Relaxed surfaces of K4ZnO3 (P-1)

Miller indices refer to the conventional cell with roughly a = 6.9 Å, b = 8.8 Å, c = 11.0 Å, alpha = 77.6°, beta = 89.2°, gamma = 70.2°. A slab's termination, or an adsorbate's site, needn't be the most stable one. Unless it was free, the lattice is the bulk crystal's, which may come from another functional.

A (010) slab (32 K, 24 O and 8 Zn atoms), relaxed in r2SCAN with the first 28 atoms held:
64
Lattice="6.9161 0 0 -0.1506 10.925 0 0 0 30.3762" pbc="T T F"
O 6.181 8.69 12.249
K 0.477 5.188 12.315
K 3.681 9.855 12.411
O 2.317 3.326 12.595
O 2.872 6.564 12.661
Zn 3.485 4.789 12.921
Zn 6.685 10.166 13.325
O 5.192 4.338 13.583
O 5.457 0.447 13.849
O 1.547 10.558 13.907
K 5.127 7.079 14.098
K 0.151 2.511 14.189
K 3.437 1.956 14.462
K 1.65 7.96 14.511
K 2.225 5.272 15.914
K 3.861 10.193 15.865
K 5.511 4.717 16.187
K 0.535 0.149 16.278
O 0.205 6.781 16.527
O 3.964 7.595 16.469
O 0.47 2.889 16.793
Zn 5.742 7.987 17.051
Zn 2.177 2.439 17.455
O 2.79 0.664 17.715
O 3.345 3.902 17.781
K 1.83 8.298 17.965
K 5.185 2.04 18.061
O 6.246 9.463 18.127
K 1.254 1.141 7.996
K 6.222 7.645 7.999
K 4.676 2.218 8.06
K 2.688 6.602 8.125
O 0.967 9.596 8.594
O 4.418 4.708 8.723
Zn 2.784 9.893 9.026
O 4.039 8.523 9.135
Zn 6.218 4.437 9.211
O 6.778 2.607 9.532
O 0.474 5.856 9.583
O 3.395 0.728 9.682
K 2.246 3.928 9.958
K 5.738 10.269 9.964
K 4.844 6.81 10.816
K 1.355 7.918 10.877
K 1.464 1.215 11.378
K 4.863 2.336 11.498
K 0.799 4.892 18.878
K 4.198 6.013 18.998
K 4.156 10.235 19.499
K 0.817 0.418 19.56
K 3.416 3.299 20.418
K 6.69 7.883 20.412
O 2.267 6.499 20.694
O 5.187 1.372 20.793
O 5.799 4.621 20.844
Zn 6.36 2.791 21.165
O 1.472 9.63 21.241
Zn 2.727 8.26 21.35
O 1.244 2.52 21.653
O 4.544 8.556 21.782
K 2.974 0.625 22.251
K 0.986 5.01 22.316
K 4.407 6.087 22.38
K 6.206 10.508 22.377

A (011) slab (32 K, 24 O and 8 Zn atoms), relaxed in r2SCAN:
64
Lattice="6.9161 0 0 2.7556 12.1555 0 0 0 30.5249" pbc="T T F"
K 3.636 11.39 8.3
K 2.137 3.292 8.505
O 2.859 0.901 8.604
K 5.218 2.009 8.688
Zn 6.477 11.523 9.288
O 8.315 11.503 9.733
O 4.187 4.271 9.821
K 7.662 8.756 9.809
O 5.321 10.087 9.831
Zn 6.008 4.689 10.058
K 4.589 7.57 10.147
O 6.781 6.401 10.175
O 7.167 3.223 10.542
K 2.028 5.241 10.882
K 2.009 1.403 11.086
K 3.082 10.489 11.551
K 5.604 1.276 11.66
K 6.22 10.17 12.292
K 4.437 4.184 12.744
K 6.78 6.748 12.801
O 8.373 8.841 12.788
Zn 2.844 7.588 13.106
O 4.618 8.272 13.216
O 0.601 0.404 13.302
O 3.481 1.823 13.314
K 0.941 3.349 13.379
O 2.466 5.762 13.486
Zn 2.32 0.537 14.09
K 3.435 10.2 14.698
K 5.323 0.63 14.873
O 5.957 4.418 15.027
K 7.046 9.363 15.163
K 4.579 6.628 15.361
O 5.668 11.574 15.498
K 3.546 3.205 15.652
K 8.19 5.791 15.827
Zn 6.55 3.299 16.435
O 9.159 10.229 17.039
K 1.012 0.487 17.146
O 5.388 2.013 17.211
O 1.352 3.432 17.223
O 7.007 7.72 17.309
Zn 8.781 8.403 17.419
O 3.252 7.15 17.737
K 4.845 9.243 17.724
K 7.187 11.807 17.781
K 5.405 5.821 18.232
K 3.266 2.56 18.865
K 1.627 5.502 18.974
K 6.861 2.432 19.439
K 2.68 10.751 19.643
O 1.703 0.613 19.983
O 4.844 9.59 20.35
K 7.036 8.421 20.378
Zn 5.617 11.302 20.467
O 6.304 5.905 20.694
K 3.963 7.235 20.716
O 7.438 11.72 20.704
O 3.31 4.488 20.792
Zn 5.148 4.468 21.237
K 3.651 1.827 21.837
O 6.01 2.935 21.921
K 6.732 0.544 22.02
K 1.073 4.602 22.225

A (101) slab (32 K, 24 O and 8 Zn atoms), relaxed in r2SCAN:
64
Lattice="8.7884 0 0 0.0607 12.8501 0 0 0 26.2622" pbc="T T F"
K 4.531 8.146 7.324
K 7.31 4.992 8.679
K 6.885 11.094 8.818
K 3.769 12.703 8.785
O 3.875 2.547 8.905
O 6.071 7.168 9.05
O 4.563 9.974 8.98
K 8.381 0.825 9.07
K 1.654 3.385 9.357
K 8.72 8.126 9.376
O 0.709 5.734 9.627
Zn 5.518 2.211 9.709
K 4.328 5.056 9.833
O 6.007 0.382 9.865
O 0.438 11.297 9.939
Zn 5.401 8.63 10.059
O 6.416 3.552 10.71
K 2.51 9.77 10.654
O 0.81 1.452 11.164
Zn 1.631 6.265 11.204
Zn 1.316 12.451 11.17
K 7.123 6.614 11.718
K 5.14 11.44 11.674
K 3.235 2.007 11.807
K 8.758 3.775 11.915
O 1.04 7.936 11.867
O 5.683 8.84 11.876
O 2.79 5.009 12.013
K 7.143 1.153 12.163
K 8.153 10.066 12.248
O 2.645 11.93 12.388
K 5.302 3.962 13.13
K 3.968 7.13 13.132
O 6.685 12.011 13.874
K 1.116 1.026 14.014
K 2.126 9.939 14.099
O 6.479 6.083 14.249
K 0.512 7.317 14.347
O 3.587 2.251 14.386
O 8.229 3.156 14.395
K 2.147 4.478 14.544
K 6.035 9.085 14.455
K 4.19 12.502 14.588
Zn 7.639 4.826 15.058
O 8.46 9.64 15.099
Zn 8.015 11.491 15.092
K 6.76 1.321 15.608
O 2.854 7.54 15.552
Zn 3.869 2.462 16.203
O 0.104 12.645 16.323
K 4.942 6.036 16.429
O 3.263 10.709 16.397
O 8.56 5.357 16.636
Zn 3.751 8.881 16.553
K 0.55 2.966 16.887
K 7.616 7.707 16.905
O 3.199 3.924 17.212
K 0.889 10.266 17.193
O 4.707 1.118 17.282
O 5.395 8.545 17.357
K 2.446 12.848 17.444
K 5.561 11.239 17.477
K 1.96 6.1 17.583
K 4.739 2.946 18.938

A (1-10) slab (48 K, 36 O and 12 Zn atoms), relaxed in r2SCAN with the first 34 atoms held:
96
Lattice="10.926 0 0 -1.9838 12.7017 0 0 0 28.4899" pbc="T T F"
K 5.181 3.741 11.906
Zn 7.907 10.846 12.182
K 6.909 0.71 12.288
O -0.39 5.636 12.405
K -0.787 8.664 12.446
O 8.7 2.801 12.595
O -1.551 11.935 12.678
K 7.936 6.073 12.828
O 7.539 9.1 12.869
K 2.224 1.325 12.986
Zn 10.168 3.891 13.092
K 1.968 10.996 13.368
K 2.509 4.654 13.582
K 5.241 7.38 13.568
K 9.899 0.989 14.302
O 4.362 2.841 14.292
O 3.856 9.418 14.307
O 0.467 3.174 14.362
O 0.625 8.914 14.638
K 7.103 3.149 14.706
K 5.986 10.857 14.656
Zn 2.409 8.295 14.812
Zn 4.836 1.108 14.864
O 6.619 0.489 15.038
K 0.142 6.255 14.97
K -0.726 11.248 15.02
O 6.777 6.229 15.313
O 2.883 6.562 15.384
K 8.272 8.414 15.374
O 1.405 12.686 15.369
K 2.003 2.023 16.108
K 4.736 4.749 16.094
K 3.292 11.109 16.308
Zn 8.002 5.512 16.584
K 1.708 0.653 7.899
K 6.479 7.17 7.865
Zn 10.397 2.936 8.177
O -0.287 10.953 8.25
K 8.06 11.155 8.15
O 9.822 1.287 8.284
O 0.167 4.514 8.427
O 8.464 8.495 8.428
K 1.919 6.605 8.636
Zn -0.751 9.196 8.737
K 3.948 3.46 9.015
K 2.295 9.986 8.981
K 7.366 0.213 9.077
O 4.299 8.044 9.45
K 9.613 6.376 9.725
O 5.815 2.015 10.034
O 0.454 8.349 9.959
O 2.601 1.559 10.249
K 7.827 3.6 10.201
Zn 4.708 6.423 10.321
Zn 4.363 0.833 10.392
K 6.903 8.637 10.405
O 6.509 5.87 10.575
K 1.212 3.849 10.724
K 0.116 11.542 10.694
K 10.247 0.935 10.944
O 3.29 5.292 10.881
O 6.665 11.555 10.919
O 2.78 11.8 10.966
K 4.544 10.06 11.524
K 1.808 7.242 11.762
K 5.008 8.132 16.664
O 10.692 0.291 16.828
K 10.178 3.207 16.849
O 6.784 10.228 17.025
K 8.027 0.514 17.16
O 9.434 6.61 17.165
O 7.58 3.845 17.412
K 0.28 8.609 17.38
Zn 8.333 11.246 17.48
K 2.031 5.722 17.69
K 0.675 11.965 17.82
K 5.319 2.108 18.147
O -1.34 10.368 18.602
O 3.855 4.262 18.735
K 7.813 8.48 18.66
O 2.604 10.377 18.878
O 0.645 3.524 18.986
K 5.958 5.51 18.995
Zn 2.479 3.023 19.175
O 2.965 1.223 19.349
O 4.767 7.798 19.31
Zn 3.046 8.586 19.262
K 5.308 10.721 19.3
K 0.422 0.829 19.419
O 7.086 0.651 19.511
K -0.475 5.782 19.458
O 1.48 7.501 19.627
K 8.382 2.687 19.68
K 0.442 9.779 20.331
K 2.886 12.622 20.449
K 3.234 5.966 20.661
